Relaxed surfaces of V3BO (Cmcm)

Miller indices refer to the conventional cell with roughly a = 2.9 Å, b = 9.3 Å, c = 7.1 Å. A slab's termination, or an adsorbate's site, needn't be the most stable one. Unless it was free, the lattice is the bulk crystal's, which may come from another functional.

A (010) slab (12 B, 12 O and 36 V atoms), relaxed in r2SCAN with the first 20 atoms held:
60
Lattice="5.9259 0 0 2.9629 7.1148 0 0 0 27.9021" pbc="T T F"
O 1.481 0 11.975
O 4.444 0 11.975
O 1.481 3.557 11.975
O 4.444 3.557 11.975
V 1.481 1.779 12.717
V 4.444 1.779 12.717
V 2.963 3.973 13.383
V 5.926 3.973 13.383
V 2.963 6.699 13.383
V 5.926 6.699 13.383
B 2.963 1.779 14.247
B 5.926 1.779 14.247
B 4.444 5.336 14.397
B 7.407 5.336 14.397
V 1.481 0.416 15.261
V 4.444 0.416 15.261
V 1.481 3.141 15.261
V 4.444 3.141 15.261
V 2.963 5.336 15.927
V 5.926 5.336 15.927
O 2.963 0.092 7.43
O 5.926 0.092 7.43
O 2.963 3.466 7.43
O 5.926 3.466 7.43
V 2.963 1.779 8.107
V 5.926 1.779 8.107
V 4.444 3.976 8.622
V 7.407 3.976 8.622
V 4.444 6.696 8.622
V 7.407 6.696 8.622
B 1.481 1.779 9.562
B 4.444 1.779 9.562
B 2.963 5.336 9.751
B 5.926 5.336 9.751
V 2.963 0.427 10.584
V 5.926 0.427 10.584
V 2.963 3.131 10.584
V 5.926 3.131 10.584
V 4.444 5.336 11.263
V 7.407 5.336 11.263
O 0 0 16.659
O 2.963 0 16.659
O 2.963 3.557 16.659
O 5.926 3.557 16.659
V 2.963 1.779 17.392
V 5.926 1.779 17.392
V 4.444 3.971 18.099
V 7.407 3.971 18.099
V 4.444 6.701 18.099
V 7.407 6.701 18.099
B 1.481 1.779 19.007
B 4.444 1.779 19.007
B 2.963 5.336 19.06
B 5.926 5.336 19.06
V 2.963 0.286 19.924
V 5.926 0.286 19.924
V 2.963 3.271 19.924
V 5.926 3.271 19.924
V 4.444 5.336 20.577
V 7.407 5.336 20.577

A (130) slab (10 B, 10 O and 30 V atoms), relaxed in r2SCAN:
50
Lattice="6.4647 0 0 0 7.1148 0 0 0 24.1869" pbc="T T F"
B 4.249 5.336 7.395
O 0.413 0.104 7.563
O 0.413 3.454 7.563
V 2.397 3.998 7.747
V 0.014 5.336 7.677
V 2.397 6.674 7.747
V 4.851 0.302 8.059
B 3.124 1.779 8.095
V 4.851 3.255 8.059
V 0.945 1.779 8.297
B 2.056 5.336 9.425
V 4.251 5.336 9.523
V 0.309 3.959 9.808
V 0.309 6.714 9.808
O 4.743 0.018 10.003
V 2.746 0.425 10.018
V 2.746 3.132 10.018
O 4.743 3.539 10.003
B 0.996 1.779 10.394
V 5.325 1.779 10.483
B 0.063 5.336 11.581
V 2.199 5.336 11.559
V 4.775 3.976 12.016
V 4.775 6.696 12.016
O 2.745 0 12.093
O 2.745 3.557 12.093
V 0.714 0.418 12.171
V 0.714 3.139 12.171
V 3.291 1.779 12.628
B 5.427 1.779 12.606
V 0.165 5.336 13.704
B 4.494 5.336 13.793
O 0.747 3.576 14.184
V 2.743 3.982 14.169
V 2.743 6.69 14.169
O 0.747 7.097 14.184
V 5.181 0.401 14.379
V 5.181 3.156 14.379
V 1.238 1.779 14.664
B 3.433 1.779 14.761
V 4.544 5.336 15.89
V 0.639 3.86 16.128
B 2.365 5.336 16.092
V 0.639 6.812 16.128
V 3.093 0.44 16.44
V 3.093 3.117 16.44
V 5.475 1.779 16.51
O 5.076 3.661 16.624
O 5.076 7.011 16.624
B 1.241 1.779 16.792

A (011) slab (8 B, 8 O and 24 V atoms), relaxed in r2SCAN with the first 16 atoms held:
40
Lattice="2.9629 0 0 0 11.7806 0 0 0 25.6889" pbc="T T F"
V 1.481 10.743 10.799
V 1.481 1.813 11.25
B 0 0.181 11.723
O 0 3.187 11.769
B 0 6.192 11.814
O 1.481 9.077 11.769
V 1.481 4.56 12.288
V 1.481 7.411 12.738
V 0 9.948 12.951
V 1.481 0.167 13.422
V 0 2.704 13.634
V 0 5.555 14.085
O 0 1.038 14.604
B 1.481 3.923 14.558
O 1.481 6.928 14.604
B 1.481 9.934 14.65
V 0 2.515 7.422
V 1.481 4.312 7.808
V 0 7.102 7.985
V 0 9.749 8.68
O 0 5.388 8.843
O 1.481 11.159 8.83
B 1.481 2.443 9.044
B 1.481 8.132 8.963
V 0 0.783 9.372
V 0 3.743 9.935
V 1.481 6.164 10.104
V 0 8.279 10.589
V 0 8.334 14.992
V 0 11.119 15.603
V 1.481 1.809 15.811
V 0 4.025 16.266
V 1.481 6.454 16.487
V 1.481 9.348 16.916
B 0 7.775 17.076
B 0 2.011 17.52
O 1.481 4.81 17.471
V 1.481 0.36 17.622
O 0 10.705 17.589
V 1.481 3.158 18.3

A (001) slab (8 B, 8 O and 24 V atoms), relaxed in r2SCAN:
40
Lattice="4.9229 0 0 -1.7833 5.6512 0 0 0 28.7896" pbc="T T F"
O 0.398 0.113 7.318
V 0.716 1.834 8.028
V 0.012 4.679 7.967
V 2.451 5.443 8.941
V 3.409 2.612 9.039
B 2.381 0.771 9.205
B 1.49 3.572 9.181
V 0.847 1.816 10.41
V -0.02 4.668 10.39
O 4.012 2.832 10.822
O 3.114 5.63 10.784
V 3.149 0.978 11.301
V 2.24 3.827 11.298
V 0.705 0.219 12.6
B 1.712 2.093 12.636
V -0.186 3.051 12.612
B 0.821 4.919 12.638
V 3.149 0.996 13.975
V 2.257 3.815 13.978
O -0.89 2.827 14.401
O 3.138 5.65 14.389
V 0.882 1.83 14.815
V -0.009 4.662 14.812
B 2.319 0.732 16.154
V 3.326 2.607 16.19
B 1.427 3.558 16.152
V 2.434 5.426 16.178
V 0.883 1.847 17.489
V 0.008 4.65 17.492
O -0.866 2.847 18.006
O -1.764 5.645 17.968
V 3.184 1.01 18.379
V 2.268 3.809 18.399
B 1.65 2.055 19.584
B 0.758 4.905 19.608
V 0.623 0.214 19.75
V -0.203 3.034 19.848
V 3.315 0.992 20.762
V 2.236 3.797 20.823
O 3.633 2.713 21.471
